Relaxed structures from a DFT study of these cases:
- interstitial F in Au (Fm-3m)
- F on Au's site in Au (Fm-3m)

They can include metastable forms and reference structures, such as a clean host or a free molecule. Learned potentials proposed many of the starting structures, and made any amorphous part.

A periodic cell (216 Au and 1 F atoms), relaxed in r2SCAN:
217
Lattice="0 12.3734 12.3734 12.3734 0 12.3734 12.3734 12.3734 0" pbc="T T T"
Au 4.24 4.24 0.011
Au 6.217 6.217 0.01
Au 8.219 8.219 0.01
Au 10.195 10.195 0.011
F 1.031 1.031 1.031
Au 6.205 4.124 2.083
Au 4.124 6.205 2.083
Au 8.255 6.181 2.076
Au 10.312 8.231 2.083
Au 6.181 8.255 2.076
Au 8.231 10.312 2.083
Au 6.205 2.083 4.124
Au 4.111 4.111 4.111
Au 2.083 6.205 4.124
Au 6.185 6.185 4.13
Au 12.353 8.231 4.124
Au 8.251 8.251 4.13
Au 10.325 10.325 4.111
Au 8.231 12.353 4.124
Au 12.384 12.384 4.107
Au 14.425 14.425 4.107
Au 4.24 0.011 4.24
Au 0.011 4.24 4.24
Au 14.425 10.195 4.24
Au 10.195 14.425 4.24
Au 6.217 0.01 6.217
Au 4.124 2.083 6.205
Au 8.255 2.076 6.181
Au 2.083 4.124 6.205
Au 6.185 4.13 6.185
Au 0.01 6.217 6.217
Au 4.13 6.185 6.185
Au 8.248 6.188 6.188
Au 12.359 6.181 6.181
Au 6.188 8.248 6.188
Au 14.426 8.219 6.217
Au 2.076 8.255 6.181
Au 10.305 8.251 6.185
Au 8.251 10.305 6.185
Au 12.353 10.312 6.205
Au 16.511 10.298 6.214
Au 6.181 12.359 6.181
Au 10.312 12.353 6.205
Au 14.436 12.374 6.18
Au 8.219 14.426 6.217
Au 12.374 14.436 6.18
Au 10.298 16.511 6.214
Au 8.219 0.01 8.219
Au 10.312 2.083 8.231
Au 12.353 4.124 8.231
Au 6.188 6.188 8.248
Au 14.426 6.217 8.219
Au 0.01 8.219 8.219
Au 8.248 8.248 8.248
Au 2.083 10.312 8.231
Au 4.124 12.353 8.231
Au 6.217 14.426 8.219
Au 6.181 2.076 8.255
Au 8.251 4.13 8.251
Au 2.076 6.181 8.255
Au 10.305 6.185 8.251
Au 4.13 8.251 8.251
Au 12.359 8.255 8.255
Au 16.499 8.255 8.255
Au 6.185 10.305 8.251
Au 10.31 10.31 8.258
Au 14.431 10.315 8.252
Au 18.554 10.31 8.255
Au 8.255 12.359 8.255
Au 12.378 12.378 8.251
Au 16.494 12.378 8.252
Au 10.315 14.431 8.252
Au 14.431 14.431 8.251
Au 8.255 16.499 8.255
Au 12.378 16.494 8.252
Au 16.499 16.499 8.258
Au 10.31 18.554 8.255
Au 10.195 0.011 10.195
Au 14.425 4.24 10.195
Au 0.011 10.195 10.195
Au 4.24 14.425 10.195
Au 8.231 2.083 10.312
Au 10.325 4.111 10.325
Au 8.251 6.185 10.305
Au 12.353 6.205 10.312
Au 16.511 6.214 10.298
Au 2.083 8.231 10.312
Au 6.185 8.251 10.305
Au 10.31 8.258 10.31
Au 14.431 8.252 10.315
Au 18.554 8.255 10.31
Au 4.111 10.325 10.325
Au 8.258 10.31 10.31
Au 12.376 10.316 10.316
Au 16.493 10.316 10.316
Au 20.595 10.298 10.298
Au 6.205 12.353 10.312
Au 10.316 12.376 10.316
Au 14.435 12.375 10.313
Au 18.557 12.378 10.315
Au 8.252 14.431 10.315
Au 12.375 14.435 10.313
Au 16.493 14.433 10.316
Au 6.214 16.511 10.298
Au 10.316 16.493 10.316
Au 14.433 16.493 10.316
Au 18.551 16.499 10.31
Au 8.255 18.554 10.31
Au 12.378 18.557 10.315
Au 16.499 18.551 10.31
Au 10.298 20.595 10.298
Au 8.231 4.124 12.353
Au 12.384 4.107 12.384
Au 6.181 6.181 12.359
Au 10.312 6.205 12.353
Au 14.436 6.18 12.374
Au 4.124 8.231 12.353
Au 8.255 8.255 12.359
Au 12.378 8.251 12.378
Au 16.494 8.252 12.378
Au 6.205 10.312 12.353
Au 10.316 10.316 12.376
Au 14.435 10.313 12.375
Au 18.557 10.315 12.378
Au 4.107 12.384 12.384
Au 8.251 12.378 12.378
Au 12.375 12.375 12.375
Au 16.496 12.375 12.375
Au 20.629 12.374 12.374
Au 6.18 14.436 12.374
Au 10.313 14.435 12.375
Au 14.434 14.434 12.375
Au 18.558 14.431 12.378
Au 22.703 14.425 12.384
Au 8.252 16.494 12.378
Au 12.375 16.496 12.375
Au 16.493 16.493 12.376
Au 10.315 18.557 12.378
Au 14.431 18.558 12.378
Au 12.374 20.629 12.374
Au 14.425 22.703 12.384
Au 14.425 4.107 14.425
Au 10.195 4.24 14.425
Au 8.219 6.217 14.426
Au 12.374 6.18 14.436
Au 6.217 8.219 14.426
Au 10.315 8.252 14.431
Au 14.431 8.251 14.431
Au 4.24 10.195 14.425
Au 8.252 10.315 14.431
Au 12.375 10.313 14.435
Au 16.493 10.316 14.433
Au 6.18 12.374 14.436
Au 10.313 12.375 14.435
Au 14.434 12.375 14.434
Au 18.558 12.378 14.431
Au 22.703 12.384 14.425
Au 4.107 14.425 14.425
Au 8.251 14.431 14.431
Au 12.375 14.434 14.434
Au 16.496 14.435 14.435
Au 20.629 14.436 14.436
Au 10.316 16.493 14.433
Au 14.435 16.496 14.435
Au 18.557 16.494 14.431
Au 12.378 18.558 14.431
Au 16.494 18.557 14.431
Au 14.436 20.629 14.436
Au 12.384 22.703 14.425
Au 24.476 14.707 14.707
Au 14.707 24.476 14.707
Au 10.298 6.214 16.511
Au 8.255 8.255 16.499
Au 12.378 8.252 16.494
Au 16.499 8.258 16.499
Au 6.214 10.298 16.511
Au 10.316 10.316 16.493
Au 14.433 10.316 16.493
Au 18.551 10.31 16.499
Au 8.252 12.378 16.494
Au 12.375 12.375 16.496
Au 16.493 12.376 16.493
Au 10.316 14.433 16.493
Au 14.435 14.435 16.496
Au 18.557 14.431 16.494
Au 8.258 16.499 16.499
Au 12.376 16.493 16.493
Au 16.493 16.493 16.493
Au 20.595 16.511 16.511
Au 10.31 18.551 16.499
Au 14.431 18.557 16.494
Au 18.554 18.554 16.499
Au 16.511 20.595 16.511
Au 10.31 8.255 18.554
Au 8.255 10.31 18.554
Au 12.378 10.315 18.557
Au 16.499 10.31 18.551
Au 10.315 12.378 18.557
Au 14.431 12.378 18.558
Au 12.378 14.431 18.558
Au 16.494 14.431 18.557
Au 10.31 16.499 18.551
Au 14.431 16.494 18.557
Au 18.554 16.499 18.554
Au 16.499 18.554 18.554
Au 20.618 18.564 18.564
Au 18.564 20.618 18.564
Au 10.298 10.298 20.595
Au 12.374 12.374 20.629
Au 14.436 14.436 20.629
Au 16.511 16.511 20.595
Au 18.564 18.564 20.618
Au 20.618 20.618 20.618
Au 14.425 12.384 22.703
Au 12.384 14.425 22.703
Au 14.707 14.707 24.476
Au 24.476 24.476 24.476

A periodic cell (216 Au and 1 F atoms), relaxed in r2SCAN:
217
Lattice="0 12.3734 12.3734 12.3734 0 12.3734 12.3734 12.3734 0" pbc="T T T"
Au 0.033 0.033 0.033
Au 4.092 4.092 0.033
F 2.062 2.062 2.062
Au 6.245 4.191 2.062
Au 4.191 6.245 2.062
Au 8.263 6.203 2.062
Au 10.295 8.235 2.062
Au 6.203 8.263 2.062
Au 8.235 10.295 2.062
Au 12.307 10.253 2.062
Au 10.253 12.307 2.062
Au 4.092 0.033 4.092
Au 0.033 4.092 4.092
Au 4.092 4.092 4.092
Au 6.189 6.189 4.143
Au 8.249 8.249 4.133
Au 10.309 10.309 4.143
Au 12.406 12.406 4.092
Au 6.245 2.062 4.191
Au 2.062 6.245 4.191
Au 14.436 10.253 4.191
Au 10.253 14.436 4.191
Au 14.436 14.436 4.46
Au 4.191 2.062 6.245
Au 8.263 2.062 6.203
Au 6.189 4.143 6.189
Au 2.062 4.191 6.245
Au 4.143 6.189 6.189
Au 8.253 6.189 6.189
Au 10.309 8.245 6.189
Au 14.436 8.235 6.203
Au 2.062 8.263 6.203
Au 6.189 8.253 6.189
Au 8.245 10.309 6.189
Au 12.355 10.309 6.189
Au 14.436 12.307 6.245
Au 10.309 12.355 6.189
Au 8.235 14.436 6.203
Au 12.307 14.436 6.245
Au 10.295 2.062 8.235
Au 8.249 4.133 8.249
Au 10.309 6.189 8.245
Au 14.436 6.203 8.235
Au 4.133 8.249 8.249
Au 8.249 8.249 8.249
Au 12.365 8.249 8.249
Au 2.062 10.295 8.235
Au 6.189 10.309 8.245
Au 8.249 12.365 8.249
Au 6.203 14.436 8.235
Au 6.203 2.062 8.263
Au 2.062 6.203 8.263
Au 6.189 6.189 8.253
Au 10.309 10.309 8.253
Au 14.436 10.295 8.263
Au 18.563 10.309 8.253
Au 12.369 12.369 8.266
Au 16.502 12.369 8.266
Au 10.295 14.436 8.263
Au 14.436 14.436 8.252
Au 12.369 16.502 8.266
Au 16.502 16.502 8.266
Au 10.309 18.563 8.253
Au 8.235 2.062 10.295
Au 12.307 2.062 10.253
Au 10.309 4.143 10.309
Au 14.436 4.191 10.253
Au 8.245 6.189 10.309
Au 12.355 6.189 10.309
Au 2.062 8.235 10.295
Au 6.189 8.245 10.309
Au 10.309 8.253 10.309
Au 14.436 8.263 10.295
Au 18.563 8.253 10.309
Au 4.143 10.309 10.309
Au 8.253 10.309 10.309
Au 12.372 10.314 10.314
Au 16.499 10.314 10.314
Au 20.619 10.309 10.309
Au 2.062 12.307 10.253
Au 6.189 12.355 10.309
Au 10.314 12.372 10.314
Au 14.436 12.375 10.316
Au 18.557 12.372 10.314
Au 4.191 14.436 10.253
Au 8.263 14.436 10.295
Au 12.375 14.436 10.316
Au 16.496 14.436 10.316
Au 10.314 16.499 10.314
Au 14.436 16.496 10.316
Au 18.557 16.499 10.314
Au 8.253 18.563 10.309
Au 12.372 18.557 10.314
Au 16.499 18.557 10.314
Au 10.309 20.619 10.309
Au 10.253 2.062 12.307
Au 14.436 6.245 12.307
Au 2.062 10.253 12.307
Au 6.245 14.436 12.307
Au 12.406 4.092 12.406
Au 10.309 6.189 12.355
Au 8.249 8.249 12.365
Au 12.369 8.266 12.369
Au 16.502 8.266 12.369
Au 6.189 10.309 12.355
Au 10.314 10.314 12.372
Au 14.436 10.316 12.375
Au 18.557 10.314 12.372
Au 4.092 12.406 12.406
Au 8.266 12.369 12.369
Au 12.375 12.375 12.375
Au 16.496 12.375 12.375
Au 20.605 12.369 12.369
Au 10.316 14.436 12.375
Au 14.436 14.436 12.376
Au 18.555 14.436 12.375
Au 8.266 16.502 12.369
Au 12.375 16.496 12.375
Au 16.496 16.496 12.375
Au 20.605 16.502 12.369
Au 10.314 18.557 12.372
Au 14.436 18.555 12.375
Au 18.557 18.557 12.372
Au 12.369 20.605 12.369
Au 16.502 20.605 12.369
Au 10.253 4.191 14.436
Au 14.436 4.46 14.436
Au 8.235 6.203 14.436
Au 12.307 6.245 14.436
Au 6.203 8.235 14.436
Au 10.295 8.263 14.436
Au 14.436 8.252 14.436
Au 4.191 10.253 14.436
Au 8.263 10.295 14.436
Au 12.375 10.316 14.436
Au 16.496 10.316 14.436
Au 6.245 12.307 14.436
Au 10.316 12.375 14.436
Au 14.436 12.376 14.436
Au 18.555 12.375 14.436
Au 4.46 14.436 14.436
Au 8.252 14.436 14.436
Au 12.376 14.436 14.436
Au 16.495 14.436 14.436
Au 20.619 14.436 14.436
Au 24.412 14.436 14.436
Au 10.316 16.496 14.436
Au 14.436 16.495 14.436
Au 18.555 16.496 14.436
Au 12.375 18.555 14.436
Au 16.496 18.555 14.436
Au 14.436 20.619 14.436
Au 14.436 24.412 14.436
Au 12.369 8.266 16.502
Au 16.502 8.266 16.502
Au 10.314 10.314 16.499
Au 14.436 10.316 16.496
Au 18.557 10.314 16.499
Au 8.266 12.369 16.502
Au 12.375 12.375 16.496
Au 16.496 12.375 16.496
Au 20.605 12.369 16.502
Au 10.316 14.436 16.496
Au 14.436 14.436 16.495
Au 18.555 14.436 16.496
Au 8.266 16.502 16.502
Au 12.375 16.496 16.496
Au 16.496 16.496 16.496
Au 20.605 16.502 16.502
Au 10.314 18.557 16.499
Au 14.436 18.555 16.496
Au 18.557 18.557 16.499
Au 22.682 18.562 16.517
Au 12.369 20.605 16.502
Au 16.502 20.605 16.502
Au 20.622 20.622 16.507
Au 18.562 22.682 16.517
Au 10.309 8.253 18.563
Au 8.253 10.309 18.563
Au 12.372 10.314 18.557
Au 16.499 10.314 18.557
Au 10.314 12.372 18.557
Au 14.436 12.375 18.555
Au 18.557 12.372 18.557
Au 12.375 14.436 18.555
Au 16.496 14.436 18.555
Au 10.314 16.499 18.557
Au 14.436 16.496 18.555
Au 18.557 16.499 18.557
Au 22.682 16.517 18.562
Au 12.372 18.557 18.557
Au 16.499 18.557 18.557
Au 20.619 18.563 18.563
Au 24.728 18.562 18.562
Au 18.563 20.619 18.563
Au 16.517 22.682 18.562
Au 18.562 24.728 18.562
Au 10.309 10.309 20.619
Au 12.369 12.369 20.605
Au 16.502 12.369 20.605
Au 14.436 14.436 20.619
Au 12.369 16.502 20.605
Au 16.502 16.502 20.605
Au 20.622 16.507 20.622
Au 18.563 18.563 20.619
Au 16.507 20.622 20.622
Au 20.622 20.622 20.622
Au 24.738 20.622 20.622
Au 20.622 24.738 20.622
Au 18.562 16.517 22.682
Au 16.517 18.562 22.682
Au 24.728 22.682 22.682
Au 22.682 24.728 22.682
Au 14.436 14.436 24.412
Au 18.562 18.562 24.728
Au 20.622 20.622 24.738
Au 22.682 22.682 24.728

A periodic cell (215 Au and 1 F atoms), relaxed in r2SCAN:
216
Lattice="0 12.3734 12.3734 12.3734 0 12.3734 12.3734 12.3734 0" pbc="T T T"
F 0 0 0
Au 2.038 2.038 0
Au 4.128 4.128 0
Au 6.187 6.187 0
Au 8.246 8.246 0
Au 10.336 10.336 0
Au 2.038 0 2.038
Au 0 2.038 2.038
Au 12.373 10.336 2.038
Au 10.336 12.373 2.038
Au 4.113 2.056 2.056
Au 2.056 4.113 2.056
Au 6.185 4.122 2.062
Au 4.122 6.185 2.062
Au 8.251 6.189 2.062
Au 6.189 8.251 2.062
Au 10.317 8.26 2.056
Au 8.26 10.317 2.056
Au 4.128 0 4.128
Au 2.056 2.056 4.113
Au 6.185 2.062 4.122
Au 0 4.128 4.128
Au 4.12 4.12 4.12
Au 8.249 4.125 4.125
Au 2.062 6.185 4.122
Au 6.187 6.187 4.123
Au 10.312 6.189 4.122
Au 4.125 8.249 4.125
Au 12.373 8.246 4.128
Au 8.253 8.253 4.12
Au 6.189 10.312 4.122
Au 10.317 10.317 4.113
Au 14.429 10.317 4.113
Au 8.246 12.373 4.128
Au 12.373 12.373 4.098
Au 10.317 14.429 4.113
Au 6.187 0 6.187
Au 4.122 2.062 6.185
Au 8.251 2.062 6.189
Au 2.062 4.122 6.185
Au 6.187 4.123 6.187
Au 10.312 4.122 6.189
Au 0 6.187 6.187
Au 4.123 6.187 6.187
Au 8.25 6.187 6.187
Au 12.373 6.187 6.187
Au 2.062 8.251 6.189
Au 6.187 8.25 6.187
Au 10.312 8.251 6.185
Au 14.435 8.251 6.185
Au 4.122 10.312 6.189
Au 8.251 10.312 6.185
Au 12.373 10.315 6.183
Au 16.495 10.312 6.185
Au 6.187 12.373 6.187
Au 10.315 12.373 6.183
Au 14.432 12.373 6.183
Au 8.251 14.435 6.185
Au 12.373 14.432 6.183
Au 10.312 16.495 6.185
Au 8.246 0 8.246
Au 4.125 4.125 8.249
Au 12.373 4.128 8.246
Au 0 8.246 8.246
Au 8.249 8.249 8.249
Au 12.373 8.249 8.249
Au 16.498 8.249 8.249
Au 10.312 10.312 8.249
Au 14.435 10.312 8.249
Au 4.128 12.373 8.246
Au 8.249 12.373 8.249
Au 12.373 12.373 8.25
Au 16.498 12.373 8.249
Au 10.312 14.435 8.249
Au 14.435 14.435 8.249
Au 8.249 16.498 8.249
Au 12.373 16.498 8.249
Au 6.189 2.062 8.251
Au 10.317 2.056 8.26
Au 8.253 4.12 8.253
Au 2.062 6.189 8.251
Au 6.187 6.187 8.25
Au 10.312 6.185 8.251
Au 14.435 6.185 8.251
Au 4.12 8.253 8.253
Au 2.056 10.317 8.26
Au 6.185 10.312 8.251
Au 18.562 10.312 8.251
Au 6.185 14.435 8.251
Au 10.312 18.562 8.251
Au 10.336 0 10.336
Au 12.373 2.038 10.336
Au 8.26 2.056 10.317
Au 6.189 4.122 10.312
Au 10.317 4.113 10.317
Au 14.429 4.113 10.317
Au 4.122 6.189 10.312
Au 8.251 6.185 10.312
Au 12.373 6.183 10.315
Au 16.495 6.185 10.312
Au 10.312 8.249 10.312
Au 14.435 8.249 10.312
Au 2.056 8.26 10.317
Au 6.185 8.251 10.312
Au 18.562 8.251 10.312
Au 0 10.336 10.336
Au 4.113 10.317 10.317
Au 8.249 10.312 10.312
Au 12.373 10.311 10.311
Au 16.498 10.312 10.312
Au 20.633 10.317 10.317
Au 2.038 12.373 10.336
Au 6.183 12.373 10.315
Au 10.311 12.373 10.311
Au 14.436 12.373 10.311
Au 18.564 12.373 10.315
Au 4.113 14.429 10.317
Au 8.249 14.435 10.312
Au 12.373 14.436 10.311
Au 16.498 14.435 10.312
Au 6.185 16.495 10.312
Au 10.312 16.498 10.312
Au 14.435 16.498 10.312
Au 8.251 18.562 10.312
Au 12.373 18.564 10.315
Au 10.317 20.633 10.317
Au 10.336 2.038 12.373
Au 8.246 4.128 12.373
Au 12.373 4.098 12.373
Au 6.187 6.187 12.373
Au 10.315 6.183 12.373
Au 14.432 6.183 12.373
Au 4.128 8.246 12.373
Au 8.249 8.249 12.373
Au 12.373 8.25 12.373
Au 16.498 8.249 12.373
Au 2.038 10.336 12.373
Au 6.183 10.315 12.373
Au 10.311 10.311 12.373
Au 14.436 10.311 12.373
Au 18.564 10.315 12.373
Au 4.098 12.373 12.373
Au 8.25 12.373 12.373
Au 12.373 12.373 12.373
Au 16.497 12.373 12.373
Au 20.649 12.373 12.373
Au 6.183 14.432 12.373
Au 10.311 14.436 12.373
Au 14.436 14.436 12.373
Au 18.564 14.432 12.373
Au 8.249 16.498 12.373
Au 12.373 16.497 12.373
Au 16.498 16.498 12.373
Au 10.315 18.564 12.373
Au 14.432 18.564 12.373
Au 12.373 20.649 12.373
Au 10.317 4.113 14.429
Au 8.251 6.185 14.435
Au 12.373 6.183 14.432
Au 10.312 8.249 14.435
Au 14.435 8.249 14.435
Au 6.185 8.251 14.435
Au 4.113 10.317 14.429
Au 8.249 10.312 14.435
Au 12.373 10.311 14.436
Au 16.498 10.312 14.435
Au 6.183 12.373 14.432
Au 10.311 12.373 14.436
Au 14.436 12.373 14.436
Au 18.564 12.373 14.432
Au 8.249 14.435 14.435
Au 12.373 14.436 14.436
Au 16.498 14.435 14.435
Au 20.633 14.429 14.429
Au 10.312 16.498 14.435
Au 14.435 16.498 14.435
Au 18.562 16.495 14.435
Au 12.373 18.564 14.432
Au 16.495 18.562 14.435
Au 14.429 20.633 14.429
Au 10.312 6.185 16.495
Au 8.249 8.249 16.498
Au 12.373 8.249 16.498
Au 6.185 10.312 16.495
Au 10.312 10.312 16.498
Au 14.435 10.312 16.498
Au 8.249 12.373 16.498
Au 12.373 12.373 16.497
Au 16.498 12.373 16.498
Au 10.312 14.435 16.498
Au 14.435 14.435 16.498
Au 18.562 14.435 16.495
Au 12.373 16.498 16.498
Au 16.498 16.498 16.498
Au 20.626 16.494 16.494
Au 14.435 18.562 16.495
Au 18.56 18.56 16.497
Au 16.494 20.626 16.494
Au 10.312 8.251 18.562
Au 8.251 10.312 18.562
Au 12.373 10.315 18.564
Au 10.315 12.373 18.564
Au 14.432 12.373 18.564
Au 12.373 14.432 18.564
Au 16.495 14.435 18.562
Au 14.435 16.495 18.562
Au 18.56 16.497 18.56
Au 16.497 18.56 18.56
Au 20.623 18.56 18.56
Au 18.56 20.623 18.56
Au 10.317 10.317 20.633
Au 12.373 12.373 20.649
Au 14.429 14.429 20.633
Au 16.494 16.494 20.626
Au 18.56 18.56 20.623
Au 20.626 20.626 20.626
